Relaxed point defects in Ga12SbP9As2 (P31m)

Each is one defect in a periodic cell, named by the atoms that it adds and removes. Nearby atoms may have rearranged, and its site needn't be the most stable one. Unless it was free, the lattice is the bulk crystal's, which may come from another functional.

One interstitial As atom (As7Ga36P27Sb3, charge -3), loosely relaxed in r2SCAN+rVV10:
73
Lattice="10.1138 5.8392 0 0 11.6785 0 0 0 12.8495" pbc="T T T"
Ga 6.715 7.667 0.054
Ga 6.871 4.194 0.183
P 10.104 9.726 2.347
Sb 6.703 11.702 2.312
P 3.412 13.609 2.317
Sb 3.402 5.833 2.371
Sb 10.107 5.861 2.421
P 6.756 7.771 2.444
P 3.337 9.699 2.395
P 10.085 13.629 2.354
P 6.791 3.982 2.532
Ga 2.175 3.728 3.187
Ga 2.129 7.895 3.238
Ga 5.52 9.598 3.225
Ga 2.435 11.684 3.222
Ga 9.134 11.671 3.194
Ga 5.55 13.807 3.227
Ga 8.906 7.948 3.291
Ga 8.955 15.441 3.327
Ga 5.786 5.885 3.361
P 2.219 3.892 5.561
P 2.218 7.804 5.602
P 8.967 7.823 5.645
P 5.594 9.732 5.591
P 2.268 11.695 5.594
P 9.026 11.696 5.553
P 5.613 13.669 5.585
P 5.615 5.88 5.683
P 8.993 15.571 5.663
Ga 0.011 0.023 6.423
Ga 3.359 1.982 6.363
Ga 6.734 3.915 6.391
Ga 3.339 5.843 6.407
Ga 6.728 7.832 6.441
Ga 3.356 9.737 6.39
Ga 10.108 9.755 6.397
Ga 6.773 11.691 6.36
Ga 10.106 13.625 6.409
P 6.707 11.719 8.724
As 3.378 1.981 8.764
As 6.743 3.937 8.805
P 3.358 5.818 8.809
As 3.311 9.677 8.811
As 10.091 9.743 8.829
P 0.027 11.69 8.82
As 10.062 13.621 8.831
As 6.695 7.871 8.853
Ga 2.259 3.912 9.642
Ga 5.58 5.88 9.649
Ga 2.22 7.701 9.639
Ga 8.861 11.678 9.63
Ga 8.981 7.73 9.652
Ga 2.256 11.687 9.744
Ga 8.996 15.652 9.654
Ga 5.556 9.871 9.779
Ga 5.662 13.669 9.792
As 4.639 11.89 11.101
P 2.235 3.809 12.001
P 5.591 5.848 12.002
P 2.183 7.736 12.009
P 8.942 7.745 12.026
P 8.917 11.657 11.997
P 8.959 15.553 12.012
P 2.104 11.62 12.121
P 5.66 9.514 12.157
P 5.866 14.108 12.2
Ga 3.342 5.781 12.646
Ga 6.595 11.793 12.568
Ga 3.557 13.562 12.703
Ga 10.029 17.453 12.706
Ga 3.364 9.667 12.824
Ga 10.073 9.695 12.782
Ga 10.051 13.594 12.785

One interstitial As atom (As7Ga36P27Sb3, charge +2, atomic moments summing to 0.6 μB), loosely relaxed in r2SCAN+rVV10:
73
Lattice="10.1138 5.8392 0 0 11.6785 0 0 0 12.8495" pbc="T T T"
As 4.474 11.671 1.532
P 3.367 1.968 2.363
P 6.753 3.899 2.37
Sb 3.407 5.824 2.378
Sb 10.056 5.842 2.371
P 0.017 7.817 2.365
P 6.758 7.75 2.377
P 3.368 9.696 2.382
P 10.111 9.711 2.366
Sb 6.929 11.679 2.471
Ga 2.117 3.832 3.333
Ga 5.811 5.823 3.285
Ga 2.117 7.823 3.326
Ga 8.892 7.938 3.288
Ga 5.584 9.518 3.316
Ga 9.431 11.695 3.348
Ga 5.57 13.825 3.305
Ga 8.892 15.42 3.285
Ga 2.278 11.648 3.354
P 5.643 5.841 5.627
P 8.973 7.814 5.628
P 9.031 11.684 5.643
P 5.604 13.648 5.641
P 8.972 15.552 5.627
P 2.228 3.878 5.659
P 2.228 7.799 5.654
P 5.606 9.71 5.651
P 2.256 11.679 5.678
Ga 3.373 1.949 6.414
Ga 6.742 3.904 6.411
Ga 3.385 5.842 6.407
Ga 10.083 5.844 6.404
Ga 6.746 7.779 6.413
Ga 3.37 9.727 6.415
Ga 10.104 9.724 6.422
Ga 6.737 11.681 6.39
Ga 10.108 13.644 6.422
As 3.364 1.943 8.833
As 6.738 3.891 8.828
P 3.374 5.831 8.798
P 10.089 5.835 8.801
As 6.74 7.777 8.832
As 3.369 9.726 8.835
As 10.107 9.729 8.83
P 6.745 11.671 8.797
As 10.109 13.632 8.832
Ga 2.264 3.94 9.628
Ga 5.565 5.835 9.648
Ga 2.271 7.727 9.628
Ga 5.646 9.768 9.639
Ga 2.173 11.674 9.62
Ga 8.942 11.682 9.632
Ga 5.647 13.577 9.631
Ga 9.01 7.743 9.651
Ga 9.003 15.611 9.651
P 2.219 3.928 11.987
P 5.636 5.841 12.009
P 2.218 7.754 11.989
P 8.979 7.814 12.012
P 5.621 9.712 12.018
P 2.229 11.681 11.989
P 9.028 11.689 11.997
P 5.624 13.651 12.005
P 8.979 15.565 12.012
Ga 3.334 2.006 12.723
Ga 3.385 5.839 12.667
Ga 10.093 5.849 12.659
Ga 3.322 9.677 12.721
Ga 6.794 11.686 12.655
Ga 6.746 3.907 12.82
Ga 6.748 7.775 12.828
Ga 10.109 9.742 12.808
Ga 10.11 13.634 12.806

One interstitial Sb atom (As6Ga36P27Sb4, charge +1), relaxed in r2SCAN+rVV10:
73
Lattice="10.1138 5.8392 0 0 11.6785 0 0 0 12.8495" pbc="T T T"
Ga 3.36 1.972 0.018
Ga 0.003 3.909 0.026
Ga 6.755 3.926 0
Ga 10.08 13.639 0.023
P 6.9 7.645 2.285
P 3.227 9.726 2.29
P 0.046 3.912 2.423
Sb 3.406 5.877 2.433
Sb 0.072 11.69 2.441
P 3.421 13.648 2.418
P 10.066 13.615 2.41
P 6.801 15.599 2.384
Sb 6.76 11.618 2.5
Ga 5.377 9.188 2.951
Ga 2.209 3.771 3.289
Ga 5.827 5.817 3.295
Ga 2.095 7.922 3.271
Ga 8.982 7.954 3.288
Ga 2.508 11.707 3.319
Ga 9.196 11.668 3.325
Ga 5.586 13.861 3.276
Ga 8.94 15.456 3.297
Sb 5.207 11.193 4.92
P 5.088 8.741 5.273
P 2.224 3.897 5.645
P 5.649 5.862 5.646
P 2.068 7.728 5.63
P 9.006 7.856 5.634
P 2.263 11.702 5.671
P 9.046 11.712 5.669
P 5.624 13.929 5.67
P 8.988 15.593 5.655
Ga 3.384 2.016 6.441
Ga 3.363 5.851 6.404
Ga 10.1 5.87 6.43
Ga 6.82 7.756 6.43
Ga 3.13 9.601 6.435
Ga 0.006 3.928 6.459
Ga 6.798 4.056 6.48
Ga 10.039 13.641 6.467
Ga 6.932 12.062 6.566
P 3.364 5.853 8.809
P 10.098 5.86 8.824
As 6.753 7.822 8.836
As 3.353 9.74 8.83
As 3.371 1.981 8.859
As 0.001 3.934 8.876
As 6.754 3.932 8.885
P 6.743 11.74 8.885
As 10.082 13.649 8.88
Ga 5.632 9.798 9.632
Ga 2.183 11.712 9.646
Ga 2.272 3.964 9.701
Ga 5.555 5.873 9.654
Ga 2.254 7.74 9.661
Ga 9.033 7.771 9.67
Ga 8.934 11.705 9.746
Ga 5.634 13.634 9.717
Ga 9.017 15.648 9.712
P 5.622 5.845 12.009
P 2.193 7.784 12.015
P 9.008 7.819 12.019
P 5.568 9.707 12.014
P 2.251 11.717 12.004
P 2.241 3.914 12.064
P 8.959 11.682 12.111
P 5.604 13.66 12.081
P 8.991 15.589 12.061
Ga 0.007 0.027 12.726
Ga 3.374 5.871 12.722
Ga 6.668 11.66 12.701
Ga 6.77 7.765 12.761
Ga 3.289 9.736 12.765

One interstitial Sb atom (As6Ga36P27Sb4, charge +3), loosely relaxed in r2SCAN+rVV10:
73
Lattice="10.1138 5.8392 0 0 11.6785 0 0 0 12.8495" pbc="T T T"
Ga 3.403 1.973 0.014
Ga 6.715 3.901 0.012
Sb 1.106 9.82 1.103
P 3.393 1.96 2.397
P 0.027 3.949 2.386
P 6.726 3.906 2.396
Sb 3.411 5.793 2.407
P 6.717 7.785 2.379
P 3.417 9.728 2.394
Sb 6.74 11.716 2.404
P 10.11 13.613 2.381
Sb 10.032 6.036 2.517
Ga 2.179 3.732 3.305
Ga 5.807 5.835 3.313
Ga 2.22 7.833 3.345
Ga 8.771 8.2 3.347
Ga 5.623 9.611 3.328
Ga 9.119 11.643 3.334
Ga 2.474 11.729 3.323
Ga 5.53 13.799 3.303
Ga 8.848 15.441 3.315
P 2.251 3.87 5.642
P 5.658 5.844 5.647
P 8.98 7.831 5.645
P 5.613 13.664 5.641
P 8.992 15.558 5.65
P 2.255 7.794 5.675
P 5.623 9.722 5.654
P 2.287 11.678 5.655
P 9.018 11.689 5.659
Ga 0.028 3.909 6.408
Ga 6.752 3.902 6.42
Ga 3.393 5.822 6.413
Ga 0.015 7.795 6.412
Ga 6.743 7.784 6.412
Ga 3.381 9.73 6.411
Ga 0.016 11.682 6.38
Ga 6.741 11.707 6.388
Ga 3.385 13.631 6.422
As 0.027 3.9 8.813
P 3.395 5.806 8.819
P 10.112 5.848 8.796
As 0.014 7.784 8.837
As 6.741 7.779 8.817
As 3.385 9.718 8.835
P 6.741 11.689 8.778
As 6.757 15.569 8.847
As 3.379 13.615 8.85
Ga 2.295 7.715 9.616
Ga 9.016 7.768 9.586
Ga 5.671 9.78 9.587
Ga 2.193 11.661 9.619
Ga 8.934 11.667 9.583
Ga 5.654 13.58 9.65
Ga 9.036 15.618 9.628
Ga 2.28 3.921 9.661
Ga 5.585 5.838 9.656
P 8.958 11.595 11.944
P 2.247 3.873 12.024
P 5.654 5.853 12.018
P 2.277 7.755 12.002
P 8.925 7.935 11.955
P 5.739 9.741 11.951
P 2.271 11.692 12.033
P 5.62 13.648 12.011
P 8.979 15.571 12.037
Ga 10 6.064 12.619
Ga 3.406 5.8 12.705
Ga 3.593 9.69 12.712
Ga 6.747 11.718 12.699
Ga 10.05 13.445 12.712
Ga 0.029 3.922 12.844
Ga 6.734 7.785 12.841

One interstitial Sb atom (As6Ga36P27Sb4, charge -1), relaxed in r2SCAN+rVV10:
73
Lattice="10.1138 5.8392 0 0 11.6785 0 0 0 12.8495" pbc="T T T"
Ga 0.02 7.762 0.013
Ga 6.749 7.78 0.007
Ga -0.001 3.866 0.058
Ga 3.377 9.723 0.054
P 6.946 4.168 2.157
P 3.451 1.995 2.27
P 0.012 3.87 2.443
P 0.044 7.77 2.408
P 6.791 7.845 2.39
Sb 3.397 5.822 2.467
P 3.414 9.739 2.452
Sb 0.212 11.685 2.483
Sb 6.728 11.786 2.47
Ga 5.667 14.124 2.908
Ga 8.996 15.464 3.227
Ga 2.198 3.692 3.289
Ga 5.836 5.914 3.269
Ga 2.192 7.938 3.292
Ga 8.941 7.867 3.276
Ga 5.588 9.612 3.315
Ga 9.168 11.662 3.274
Ga 2.696 11.747 3.412
P 5.153 3.208 4.994
Sb 4.961 12.493 5.382
P 5.66 5.929 5.631
P 2.21 7.699 5.641
P 8.934 7.751 5.645
P 9.04 11.589 5.64
P 8.929 15.428 5.592
P 2.213 3.731 5.663
P 5.574 9.588 5.679
P 1.962 11.482 5.697
Ga 6.775 3.965 6.339
Ga 0.006 3.808 6.404
Ga 3.375 5.728 6.371
Ga 6.732 7.773 6.442
Ga 3.302 9.641 6.423
Ga 10.101 13.536 6.413
Ga 9.903 17.388 6.418
Ga 2.937 1.703 6.638
Ga 6.891 11.421 6.569
P 3.343 5.787 8.797
As 10.081 9.661 8.84
As 10.108 13.56 8.84
As 6.71 15.494 8.768
P 10.055 17.462 8.82
As 6.731 7.732 8.86
As 3.375 9.684 8.85
P 6.776 11.579 8.915
As 3.284 13.57 8.975
Ga 5.541 5.779 9.622
Ga 5.624 13.508 9.628
Ga 8.991 15.549 9.631
Ga 2.216 3.924 9.699
Ga 2.274 7.703 9.683
Ga 8.995 7.684 9.713
Ga 5.632 9.7 9.727
Ga 2.138 11.583 9.703
Ga 8.969 11.614 9.728
P 2.219 3.889 12.044
P 5.61 5.86 11.972
P 2.239 11.633 12.047
P 5.628 13.639 11.998
P 9.031 15.531 11.976
P 2.261 7.775 12.055
P 8.994 7.768 12.066
P 5.617 9.722 12.078
P 9.024 11.653 12.076
Ga 6.791 3.95 12.692
Ga 3.377 5.814 12.747
Ga 6.758 11.687 12.749
Ga 3.353 13.61 12.774
Ga 10.104 17.484 12.775

One interstitial Sb atom (As6Ga36P27Sb4, charge -3), relaxed in r2SCAN+rVV10:
73
Lattice="10.1138 5.8392 0 0 11.6785 0 0 0 12.8495" pbc="T T T"
Ga 5.919 3.778 0.267
Ga 3.791 2.718 0.404
Sb 3.356 5.817 2.346
Sb 10.077 5.832 2.341
P 3.348 9.705 2.343
P 10.104 13.594 2.348
P 6.728 7.766 2.373
P 10.067 9.698 2.378
Sb 6.693 11.743 2.38
P 3.32 1.969 2.545
P 6.71 3.904 2.489
Ga 2.153 7.899 3.217
Ga 5.528 9.603 3.201
Ga 2.372 11.632 3.205
Ga 9.112 11.658 3.221
Ga 8.909 15.408 3.22
Ga 2.098 3.777 3.297
Ga 5.757 5.852 3.279
Ga 8.873 7.904 3.26
Ga 5.491 13.805 3.374
P 2.181 3.904 5.629
P 5.602 5.858 5.624
P 2.223 7.787 5.59
P 8.951 7.791 5.613
P 5.598 9.717 5.581
P 2.233 11.646 5.568
P 8.985 11.664 5.595
P 8.967 15.519 5.579
P 5.568 13.642 5.699
Ga 3.273 1.946 6.383
Ga 6.731 3.915 6.374
Ga 3.345 5.834 6.413
Ga 6.714 7.793 6.407
Ga 3.364 9.719 6.365
Ga 10.073 9.725 6.416
Ga 6.728 11.671 6.421
Ga 10.101 13.599 6.377
Ga 10.088 17.488 6.351
P 10.098 5.839 8.728
As 0.004 3.862 8.837
As 6.796 3.938 8.767
P 3.374 5.772 8.808
As 0 7.74 8.793
As 6.713 7.812 8.831
As 3.387 9.681 8.785
P 6.759 11.658 8.814
As 3.42 13.554 8.769
Ga 2.275 7.698 9.621
Ga 8.996 7.711 9.648
Ga 2.161 11.607 9.609
Ga 9.086 15.609 9.624
Ga 2.297 3.819 9.657
Ga 5.588 5.826 9.653
Ga 5.623 9.8 9.747
Ga 8.942 11.647 9.697
Ga 5.79 13.631 9.739
Sb 4.48 12.51 11.744
P 7.123 14.056 11.795
P 2.091 11.431 11.916
P 8.96 15.419 11.933
P 2.203 3.893 12.024
P 5.588 5.811 12.006
P 8.973 7.709 12.011
P 2.22 7.766 11.96
P 9.063 11.553 12.043
P 5.667 9.584 12.091
Ga 3.313 5.868 12.605
Ga 10.021 17.37 12.621
Ga 6.796 11.729 12.671
Ga 0.001 3.786 12.82
Ga 0.021 7.728 12.773
Ga 6.729 7.667 12.812
Ga 3.358 9.641 12.767

One interstitial Sb atom (As6Ga36P27Sb4, charge +2, atomic moments summing to 0.5 μB), loosely relaxed in r2SCAN+rVV10:
73
Lattice="10.1138 5.8392 0 0 11.6785 0 0 0 12.8495" pbc="T T T"
Sb 1.097 9.778 1.283
P 0.037 3.934 2.379
P 6.727 3.893 2.385
Sb 3.417 5.791 2.388
P 6.734 7.79 2.377
P 3.45 9.711 2.405
Sb 6.744 11.706 2.394
P 3.387 13.619 2.381
P 10.103 13.566 2.412
Sb 9.974 6.078 2.499
Ga 2.188 3.724 3.286
Ga 5.819 5.836 3.289
Ga 2.231 7.824 3.349
Ga 5.648 9.615 3.338
Ga 9.103 11.592 3.339
Ga 2.442 11.711 3.3
Ga 5.527 13.785 3.285
Ga 8.856 15.435 3.302
Ga 8.753 8.261 3.387
P 2.25 3.872 5.626
P 5.665 5.85 5.629
P 2.282 11.684 5.64
P 5.619 13.66 5.628
P 8.994 15.556 5.641
P 2.257 7.794 5.68
P 8.976 7.845 5.66
P 5.627 9.725 5.662
P 9.015 11.679 5.662
Ga 0.012 0.007 6.379
Ga 3.388 1.958 6.406
Ga 0.031 3.912 6.421
Ga 6.752 3.904 6.41
Ga 3.402 5.818 6.405
Ga 0.011 7.79 6.411
Ga 6.741 7.791 6.42
Ga 3.381 9.739 6.411
Ga 6.744 11.704 6.404
P 0.001 0.008 8.792
As 0.03 3.9 8.824
P 3.403 5.806 8.804
As 0.015 7.788 8.836
As 6.743 7.785 8.825
As 3.378 9.728 8.835
P 6.743 11.689 8.792
As 3.387 13.625 8.827
As 6.755 15.571 8.836
Ga 2.302 7.709 9.613
Ga 9.019 7.764 9.602
Ga 5.661 9.783 9.606
Ga 2.198 11.687 9.623
Ga 8.94 11.672 9.597
Ga 9.028 15.62 9.634
Ga 2.288 3.924 9.66
Ga 5.59 5.84 9.66
Ga 5.655 13.585 9.652
P 2.249 3.885 12.022
P 5.662 5.861 12.021
P 2.276 7.756 11.982
P 8.951 7.896 11.962
P 5.694 9.746 11.968
P 8.965 11.611 11.959
P 2.272 11.722 12.004
P 5.62 13.651 12.013
P 8.971 15.571 12.026
Ga 10.038 5.999 12.636
Ga 3.406 5.819 12.684
Ga 3.511 9.722 12.714
Ga 6.742 11.71 12.687
Ga 10.07 13.482 12.706
Ga 3.394 1.972 12.837
Ga 0.02 3.91 12.83
Ga 6.727 3.902 12.844
Ga 6.748 7.806 12.831

One interstitial Sb atom (As6Ga36P27Sb4, charge -2, atomic moments summing to 0.5 μB), loosely relaxed in r2SCAN+rVV10:
73
Lattice="10.1138 5.8392 0 0 11.6785 0 0 0 12.8495" pbc="T T T"
Ga 5.905 3.787 0.271
Ga 3.786 2.695 0.395
Sb 10.079 5.836 2.347
P 10.105 13.595 2.349
Sb 3.352 5.811 2.365
P 6.725 7.768 2.381
P 3.342 9.702 2.353
P 10.081 9.696 2.393
Sb 6.697 11.731 2.375
P 3.323 1.958 2.546
P 6.715 3.895 2.484
Ga 2.15 7.895 3.225
Ga 5.522 9.597 3.207
Ga 2.372 11.632 3.222
Ga 9.121 11.658 3.217
Ga 8.915 15.411 3.218
Ga 2.112 3.763 3.326
Ga 5.759 5.845 3.276
Ga 8.872 7.907 3.263
Ga 5.493 13.797 3.366
P 5.61 5.855 5.621
P 2.225 7.783 5.593
P 8.95 7.793 5.615
P 5.598 9.713 5.582
P 2.246 11.654 5.59
P 9.003 11.659 5.589
P 8.982 15.525 5.576
P 2.205 3.882 5.663
P 5.598 13.632 5.695
Ga 3.33 1.932 6.408
Ga 6.747 3.916 6.354
Ga 3.354 5.834 6.411
Ga 6.714 7.792 6.408
Ga 3.363 9.713 6.365
Ga 10.082 9.718 6.413
Ga 6.75 11.654 6.4
Ga 10.104 13.6 6.372
Ga 10.093 17.497 6.351
As 6.816 3.977 8.747
P 10.09 5.844 8.732
As 0.009 3.853 8.833
P 3.374 5.785 8.807
As 0.004 7.74 8.79
As 6.707 7.814 8.833
As 3.378 9.685 8.784
P 6.786 11.644 8.792
As 3.424 13.569 8.832
Ga 2.274 7.703 9.625
Ga 2.139 11.591 9.618
Ga 5.852 13.641 9.639
Ga 9.096 15.604 9.62
Ga 2.291 3.854 9.664
Ga 5.577 5.837 9.663
Ga 8.986 7.716 9.651
Ga 5.614 9.807 9.719
Ga 8.962 11.642 9.689
Sb 4.458 12.497 11.674
P 7.057 14.011 11.753
P 2.056 11.442 11.928
P 8.915 15.414 11.928
P 2.199 3.895 12.023
P 5.573 5.837 12.016
P 8.952 7.724 12.013
P 2.209 7.766 11.967
P 9.085 11.551 12.039
P 5.624 9.627 12.069
Ga 3.298 5.867 12.631
Ga 9.98 17.375 12.628
Ga 6.831 11.695 12.661
Ga 0.007 3.779 12.843
Ga 0.011 7.736 12.779
Ga 6.718 7.707 12.833
Ga 3.316 9.647 12.783

One interstitial Ga atom (As6Ga37P27Sb3, charge +1), relaxed in r2SCAN+rVV10:
73
Lattice="10.1138 5.8392 0 0 11.6785 0 0 0 12.8495" pbc="T T T"
Ga 3.345 2.007 0.033
Ga 6.749 3.945 0.023
Ga 6.745 7.76 0.03
Ga 3.341 9.697 0.037
Ga 10.105 9.746 0.003
Ga 10.113 13.642 0.004
P 3.371 1.96 2.414
P 6.736 3.914 2.406
Sb 3.365 5.855 2.424
Sb 10.113 5.856 2.432
P 6.744 7.784 2.41
P 3.361 9.738 2.418
P 10.102 9.744 2.394
Sb 6.741 11.698 2.435
P 10.111 13.631 2.394
Ga 2.149 3.762 3.271
Ga 5.781 5.845 3.272
Ga 2.145 7.942 3.278
Ga 8.899 7.953 3.266
Ga 5.533 9.59 3.266
Ga 2.421 11.689 3.271
Ga 9.167 11.687 3.272
Ga 5.53 13.796 3.27
Ga 8.904 15.428 3.26
P 2.227 3.895 5.631
P 5.624 5.858 5.62
P 2.229 7.823 5.636
P 8.973 7.829 5.615
P 5.604 9.731 5.628
P 2.26 11.697 5.63
P 9.021 11.695 5.631
P 5.604 13.662 5.63
P 8.976 15.557 5.613
Ga 3.363 1.968 6.384
Ga 6.74 3.92 6.366
Ga 3.362 5.859 6.399
Ga 10.09 5.853 6.354
Ga 6.738 7.795 6.364
Ga 10.108 9.747 6.406
Ga 3.366 9.753 6.392
Ga 6.751 11.695 6.378
Ga 10.11 13.644 6.407
As 3.356 1.979 8.823
As 6.769 3.965 8.792
P 3.364 5.849 8.812
P 10.027 5.839 8.768
As 6.755 7.739 8.789
As 3.359 9.738 8.833
As 10.106 9.73 8.832
P 6.76 11.685 8.8
As 10.108 13.641 8.831
Ga 5.705 9.698 9.613
Ga 2.058 11.702 9.592
Ga 5.704 13.68 9.586
Ga 2.254 3.962 9.675
Ga 5.548 5.848 9.678
Ga 2.261 7.744 9.667
Ga 9.004 7.757 9.671
Ga 8.956 11.689 9.661
Ga 9.006 15.608 9.679
Ga 4.436 11.701 10.819
P 2.229 3.913 12.033
P 5.622 5.855 12.031
P 2.228 7.797 12.024
P 8.967 7.819 12.023
P 5.631 9.711 12.036
P 2.21 11.688 12.037
P 9.03 11.697 12.019
P 5.63 13.664 12.014
P 8.967 15.572 12.034
Ga 3.365 5.858 12.717
Ga 10.041 5.851 12.73
Ga 6.801 11.693 12.737

P in place of one Ga atom (As6Ga35P28Sb3, charge +2), relaxed in r2SCAN+rVV10:
72
Lattice="10.1138 5.8392 0 0 11.6785 0 0 0 12.8495" pbc="T T T"
Ga 3.359 1.995 0.024
Ga 0.047 3.911 0.026
Ga 6.701 3.93 0.022
Ga 0.05 7.767 0.02
Ga 6.691 7.759 0.022
Ga 3.367 9.678 0.023
Sb 0.001 0.01 2.422
P 3.374 1.95 2.4
P 0.001 3.899 2.401
P 6.719 3.898 2.398
Sb 3.37 5.834 2.428
P 0.016 7.765 2.397
P 6.719 7.774 2.398
P 3.371 9.705 2.399
Sb 6.743 11.682 2.422
Ga 8.86 7.986 3.239
Ga 2.482 11.665 3.243
Ga 8.876 15.371 3.23
Ga 2.159 3.739 3.29
Ga 5.784 5.832 3.297
Ga 2.16 7.922 3.294
Ga 5.536 9.59 3.28
Ga 9.156 11.674 3.282
Ga 5.53 13.769 3.279
P 2.233 3.873 5.642
P 5.638 5.842 5.646
P 2.236 7.807 5.643
P 8.977 7.804 5.596
P 5.606 9.715 5.637
P 2.265 11.679 5.599
P 9.013 11.682 5.637
P 5.605 13.653 5.635
P 8.979 15.557 5.591
Ga 10.11 5.84 6.344
Ga 3.366 1.945 6.403
Ga 6.748 3.899 6.404
Ga 3.367 5.84 6.403
Ga 6.745 7.787 6.403
Ga 3.366 9.737 6.404
Ga 10.11 9.73 6.402
Ga 6.74 11.686 6.393
Ga 10.112 13.634 6.402
P 3.364 5.826 8.806
As 6.743 7.783 8.842
As 3.366 9.73 8.843
As 10.106 9.722 8.842
P 6.738 11.675 8.803
As 3.364 13.615 8.843
As 10.107 13.627 8.841
As 6.747 15.567 8.843
P 10.107 17.509 8.756
Ga 5.559 5.836 9.643
Ga 2.273 7.73 9.644
Ga 9.028 7.708 9.625
Ga 5.643 9.778 9.646
Ga 2.161 11.674 9.622
Ga 8.929 11.677 9.646
Ga 9.026 15.634 9.629
Ga 2.266 3.929 9.65
Ga 5.644 13.573 9.65
P 2.246 3.894 12.017
P 5.616 5.841 12.009
P 9.041 7.69 12.049
P 2.251 7.784 12.01
P 5.619 9.741 12.014
P 2.141 11.676 12.043
P 8.997 11.682 12.013
P 5.614 13.636 12.016
P 9.043 15.664 12.051
P 0.002 0.006 12.735
Ga 3.372 5.839 12.72
Ga 6.745 11.692 12.717

P in place of one Ga atom (As6Ga35P28Sb3, charge +1, atomic moments summing to 0.5 μB), loosely relaxed in r2SCAN+rVV10:
72
Lattice="10.1138 5.8392 0 0 11.6785 0 0 0 12.8495" pbc="T T T"
Ga 3.4 2.003 0.014
Ga 0.039 3.911 0.019
Ga 6.685 3.876 0.008
Ga 0 7.756 0.006
Ga 6.722 7.755 0.015
Ga 3.364 9.718 0.009
Sb 0.001 0.008 2.339
P 3.377 1.958 2.398
P 0.003 3.898 2.402
P 6.712 3.89 2.394
Sb 3.371 5.844 2.422
P 0.008 7.762 2.393
P 6.727 7.776 2.401
P 3.372 9.715 2.396
Sb 6.743 11.684 2.42
Ga 8.88 7.96 3.234
Ga 2.453 11.674 3.226
Ga 8.883 15.392 3.211
Ga 2.164 3.747 3.285
Ga 5.785 5.831 3.287
Ga 2.155 7.93 3.283
Ga 5.536 9.59 3.28
Ga 9.156 11.672 3.284
Ga 5.527 13.768 3.284
P 2.236 3.879 5.64
P 5.64 5.843 5.641
P 2.232 7.814 5.637
P 8.985 7.797 5.6
P 5.606 9.712 5.641
P 2.258 11.684 5.594
P 9.013 11.68 5.64
P 5.605 13.649 5.639
P 8.981 15.562 5.586
Ga 3.363 1.947 6.403
Ga 6.749 3.899 6.402
Ga 3.368 5.848 6.403
Ga 6.751 7.785 6.407
Ga 3.362 9.746 6.406
Ga 10.113 9.727 6.405
Ga 6.74 11.681 6.4
Ga 10.108 13.638 6.403
Ga 10.112 17.513 6.381
As 3.361 1.941 8.837
P 3.365 5.838 8.808
As 6.754 7.782 8.845
As 3.364 9.742 8.845
As 10.111 9.717 8.84
P 6.737 11.669 8.807
As 10.101 13.627 8.84
As 6.743 15.564 8.836
P 10.107 17.487 8.809
Ga 5.565 5.835 9.649
Ga 5.639 13.572 9.648
Ga 2.27 3.936 9.657
Ga 2.267 7.742 9.651
Ga 9.036 7.712 9.658
Ga 5.641 9.77 9.655
Ga 2.178 11.688 9.668
Ga 8.933 11.671 9.65
Ga 9 15.602 9.691
P 2.255 3.906 12.023
P 5.624 5.831 12.015
P 2.227 7.809 12.017
P 5.619 9.721 12.023
P 8.997 11.66 12.015
P 5.611 13.621 12.009
P 9.045 7.754 12.063
P 2.245 11.748 12.064
P 8.931 15.538 12.075
P 0.022 11.682 12.64
Ga 3.371 5.865 12.708
Ga 6.744 11.679 12.709

As in place of one Ga atom (As7Ga35P27Sb3, charge +2), relaxed in r2SCAN+rVV10:
72
Lattice="10.1138 5.8392 0 0 11.6785 0 0 0 12.8495" pbc="T T T"
Ga 3.376 1.997 0.018
Ga 0.039 3.929 0.022
Ga 6.69 3.917 0.016
Ga 0.047 7.751 0.015
Ga 6.68 7.767 0.022
Ga 3.379 9.671 0.02
P 3.374 1.949 2.397
P 0.001 3.9 2.399
P 6.721 3.898 2.395
Sb 3.369 5.833 2.424
P 0.017 7.767 2.394
P 6.72 7.775 2.4
P 3.37 9.706 2.398
Sb 6.744 11.684 2.417
Sb 0.002 0.008 2.519
Ga 2.16 3.739 3.286
Ga 5.782 5.832 3.293
Ga 2.161 7.921 3.29
Ga 8.855 7.997 3.258
Ga 5.536 9.591 3.277
Ga 2.495 11.665 3.262
Ga 9.158 11.676 3.278
Ga 5.53 13.77 3.275
Ga 8.869 15.359 3.251
P 2.233 3.872 5.638
P 5.637 5.843 5.641
P 2.236 7.806 5.639
P 8.973 7.808 5.613
P 5.606 9.716 5.633
P 2.272 11.678 5.617
P 9.013 11.683 5.633
P 5.605 13.653 5.63
P 8.976 15.552 5.61
Ga 3.37 1.95 6.404
Ga 6.74 3.899 6.404
Ga 3.366 5.838 6.4
Ga 10.111 5.841 6.356
Ga 0.001 7.789 6.403
Ga 6.737 7.788 6.403
Ga 3.37 9.73 6.405
Ga 10.112 9.735 6.403
Ga 6.74 11.686 6.388
P 3.364 5.825 8.805
As 6.735 7.784 8.837
As 3.371 9.724 8.838
As 10.108 9.728 8.837
P 6.738 11.675 8.798
As 3.367 13.62 8.838
As 10.111 13.623 8.838
As 6.741 15.568 8.839
P 10.109 17.512 8.774
Ga 5.558 5.836 9.644
Ga 2.274 7.729 9.644
Ga 9.019 7.723 9.612
Ga 5.644 9.78 9.645
Ga 2.178 11.673 9.61
Ga 8.927 11.678 9.643
Ga 5.645 13.572 9.647
Ga 9.019 15.624 9.616
Ga 2.266 3.929 9.651
P 2.244 3.89 12.017
P 5.617 5.841 12.009
P 2.251 7.783 12.009
P 8.985 7.781 12.023
P 5.619 9.739 12.013
P 2.244 11.671 12.019
P 8.994 11.683 12.009
P 5.616 13.634 12.012
P 8.997 15.581 12.026
Ga 3.371 5.836 12.716
Ga 6.745 11.69 12.714
As 0.002 0.009 12.76
